Relaxed structures from a DFT study of the Σ75 (7-51)[11-2] symmetric tilt grain boundary in fcc Cu

They can include metastable forms and reference structures, such as a clean host or a free molecule. Learned potentials proposed many of the starting structures, and made any amorphous part.

One form of the boundary (Cu58), relaxed in r2SCAN:
{"group": "P2_1", "cell": {"a": 4.379, "b": 24.419, "c": 6.689, "beta": 109.11}, "sites": [["Cu", "2a", 0.1465, 0.8272, 0.8754], ["Cu", "2a", 0.1722, 0.7117, 0.896], ["Cu", "2a", 0.1895, 0.9412, 0.9147], ["Cu", "2a", 0.1959, 0.7728, 0.2014], ["Cu", "2a", 0.1992, 0.8779, 0.2104], ["Cu", "2a", 0.2148, 0.6688, 0.2458], ["Cu", "2a", 0.2223, 0.9208, 0.5632], ["Cu", "2a", 0.2255, 0.9811, 0.2685], ["Cu", "2a", 0.2258, 0.7274, 0.5482], ["Cu", "2a", 0.2269, 0.6305, 0.6112], ["Cu", "2a", 0.2277, 0.6022, 0.9662], ["Cu", "2a", 0.234, 0.0181, 0.6361], ["Cu", "2a", 0.2363, 0.8241, 0.5361], ["Cu", "2a", 0.2449, 0.0491, 0.9923], ["Cu", "2a", 0.2505, 0.5677, 0.3235], ["Cu", "2a", 0.2562, 0.5315, 0.6916], ["Cu", "2a", 0.2607, 0.0813, 0.349], ["Cu", "2a", 0.2658, 0.2758, 0.4629], ["Cu", "2a", 0.2677, 0.1179, 0.7171], ["Cu", "2a", 0.2711, 0.3724, 0.4576], ["Cu", "2a", 0.276, 0.4692, 0.403], ["Cu", "2a", 0.2782, 0.179, 0.4254], ["Cu", "2a", 0.2826, 0.4957, 0.0486], ["Cu", "2a", 0.2906, 0.4299, 0.7658], ["Cu", "2a", 0.2978, 0.2205, 0.7822], ["Cu", "2a", 0.3001, 0.1562, 0.0725], ["Cu", "2a", 0.3051, 0.3254, 0.8014], ["Cu", "2a", 0.3371, 0.385, 0.1125], ["Cu", "2a", 0.3495, 0.2691, 0.122]]}

The cleaved cell (Cu58), relaxed in r2SCAN:
58
Lattice="4.3793 0 0 -2.1896 6.3209 0 0 0 37.4192" pbc="T T F"
Cu 1.825 3.161 6.975
Cu 0.38 1.166 7.322
Cu 1.137 5.441 7.702
Cu -0.354 3.439 8.038
Cu 2.591 1.374 8.435
Cu -1.057 5.691 8.849
Cu 1.853 3.685 9.317
Cu 0.392 1.647 9.714
Cu 1.12 5.96 10.151
Cu -0.355 3.934 10.538
Cu 2.574 1.897 10.928
Cu -1.064 6.202 11.395
Cu 1.822 4.184 11.777
Cu 0.373 2.137 12.152
Cu 3.326 0.134 12.669
Cu -0.379 4.432 13.018
Cu 2.54 2.376 13.36
Cu 1.16 0.369 13.957
Cu 1.802 4.669 14.262
Cu 0.308 2.601 14.553
Cu 3.384 0.577 15.282
Cu -0.399 4.866 15.522
Cu 2.432 2.788 15.738
Cu 1.243 0.726 16.645
Cu 1.781 4.999 16.794
Cu 0.174 2.9 16.919
Cu 3.47 0.788 18.043
Cu 2.323 2.929 18.106
Cu -0.417 5.065 18.079
Cu 0.148 2.921 19.284
Cu 1.775 5.043 19.364
Cu 1.266 0.767 19.46
Cu 2.397 2.854 20.473
Cu -0.404 4.938 20.645
Cu 3.405 0.658 20.847
Cu 0.277 2.698 21.653
Cu 1.795 4.769 21.911
Cu 1.171 0.473 22.188
Cu 2.522 2.484 22.841
Cu -0.384 4.547 23.163
Cu 3.334 0.246 23.493
Cu 0.363 2.251 24.042
Cu 1.815 4.301 24.402
Cu 1.128 0.004 24.767
Cu 2.568 2.01 25.257
Cu -0.365 4.052 25.643
Cu 1.121 6.071 26.034
Cu 0.385 1.768 26.485
Cu 1.837 3.802 26.881
Cu -1.072 5.828 27.274
Cu 2.582 1.517 27.702
Cu -0.335 3.554 28.103
Cu 1.131 5.559 28.574
Cu 0.4 1.243 28.982
Cu 1.837 3.307 29.381
Cu -1.054 5.31 29.72
Cu 2.569 1.036 30.096
Cu -0.363 3.03 30.444
